Relaxed surfaces of BaLi4As2 (R-3m)

Miller indices refer to the conventional cell with roughly a = 4.4 Å, c = 24.0 Å. A slab's termination, or an adsorbate's site, needn't be the most stable one. Unless it was free, the lattice is the bulk crystal's, which may come from another functional.

A (0001) slab (4 As, 2 Ba and 8 Li atoms), relaxed in r2SCAN+rVV10:
14
Lattice="4.4573 0 0 -2.2287 3.8602 0 0 0 31.0184" pbc="T T F"
Li 0 0 8.037
Li 0 2.573 8.796
As 2.229 1.287 9.036
Ba 0 0 11.35
As 0 2.573 13.607
Li 2.229 1.287 13.874
Li 0 0 14.801
Li 0 2.573 16.218
Li 2.229 1.287 17.144
As 0 0 17.411
Ba 0 2.573 19.668
As 2.229 1.287 21.982
Li 0 0 22.222
Li 0 2.573 22.981

A (10-11) slab (8 As, 4 Ba and 16 Li atoms), relaxed in r2SCAN+rVV10:
28
Lattice="4.4573 0 0 -2.2287 8.4173 0 0 0 31.559" pbc="T T F"
Li 2.229 5.386 8.094
As 0 5.97 9.195
Li 0 3.496 9.708
Ba 2.229 8.35 10
Li 2.229 4.99 10.683
As 2.229 2.381 10.929
Li 0 6.139 11.746
Li 0 2.809 12.22
As 2.229 6.602 12.951
Li 2.229 4 13.345
Ba 2.229 0.588 13.864
Li 0 5.601 14.407
As 0 3.02 14.795
Li 2.229 6.723 15.534
Li 2.229 3.464 16.025
As 0 7.167 16.764
Li 0 4.587 17.152
Ba 0 1.182 17.695
Li 2.229 6.188 18.214
As 2.229 3.585 18.608
Li 0 7.378 19.339
Li 0 4.049 19.813
As 2.229 7.807 20.63
Li 2.229 5.198 20.876
Ba 2.229 1.837 21.559
Li 0 6.691 21.851
As 0 4.218 22.364
Li 2.229 4.801 23.465

A (10-14) slab (8 As, 4 Ba and 16 Li atoms), relaxed in r2SCAN+rVV10:
28
Lattice="4.4573 0 0 0 9.7819 0 0 0 28.5825" pbc="T T F"
Li 0 8.373 8.341
Li 2.229 0.604 8.399
Ba 2.229 3.928 9.243
As 0 1.011 9.319
As 0 6.231 9.482
Li 2.229 7.234 10.231
Li 0 8.655 10.998
Li 2.229 0.759 11.143
Li 0 2.272 11.648
As 2.229 3.102 12.628
As 2.229 8.397 12.607
Ba 0 5.733 12.678
Li 0 9.288 13.594
Li 2.229 0.935 14.141
Li 0 2.753 14.441
Li 2.229 4.182 14.988
Ba 2.229 7.738 15.905
As 0 0.587 15.954
As 0 5.073 15.975
Li 2.229 1.416 16.934
Li 0 2.93 17.44
Li 2.229 4.816 17.585
Li 0 6.236 18.352
As 2.229 7.24 19.101
As 2.229 2.678 19.264
Ba 0 9.543 19.34
Li 0 3.085 20.183
Li 2.229 5.098 20.241

A (01-12) slab (16 As, 8 Ba and 32 Li atoms), relaxed in r2SCAN+rVV10:
56
Lattice="8.7073 0 0 0 8.9146 0 0 0 30.5508" pbc="T T F"
Ba 0.223 0 8.127
Li 5.471 2.299 8.543
Li 5.471 6.616 8.543
Li 3.085 4.457 8.98
Li 3.452 0 9.273
As 6.003 0 9.531
As 1.871 2.124 9.795
As 5.579 4.457 9.789
As 1.871 6.791 9.795
Li 4.176 2.41 10.78
Li 4.176 6.505 10.78
Li 1.574 4.457 10.995
Li 1.66 0 11.221
Ba 7.591 2.298 11.47
Ba 7.591 6.617 11.47
Li 4.854 0 12.017
Li 4.817 4.457 12.222
Li 2.138 2.242 12.637
Li 2.138 6.673 12.637
As 4.665 2.199 13.396
As 0.631 4.457 13.433
As 4.665 6.716 13.396
As 0.609 0 13.515
Li 3.138 0 14.221
Li 3.101 4.457 14.296
Li 0.468 2.248 14.768
Li 0.468 6.667 14.768
Ba 6.432 0 15.241
Ba 6.419 4.457 15.31
Li 3.676 2.209 15.783
Li 3.676 6.705 15.783
Li 1.043 0 16.255
Li 1.006 4.457 16.33
As 3.535 4.457 17.036
As 3.513 0 17.118
As 8.186 2.259 17.155
As 8.186 6.656 17.155
Li 2.006 2.216 17.914
Li 2.006 6.699 17.914
Li 8.034 0 18.329
Li 7.997 4.457 18.534
Ba 5.26 2.159 19.081
Ba 5.26 6.755 19.081
Li 2.484 4.457 19.33
Li 2.569 0 19.556
Li 8.675 2.048 19.771
Li 8.675 6.867 19.771
As 7.272 0 20.762
As 2.273 2.334 20.756
As 2.273 6.581 20.756
As 6.848 4.457 21.019
Li 0.692 4.457 21.278
Li 1.059 0 21.571
Li 7.38 2.159 22.008
Li 7.38 6.756 22.008
Ba 3.921 4.457 22.424
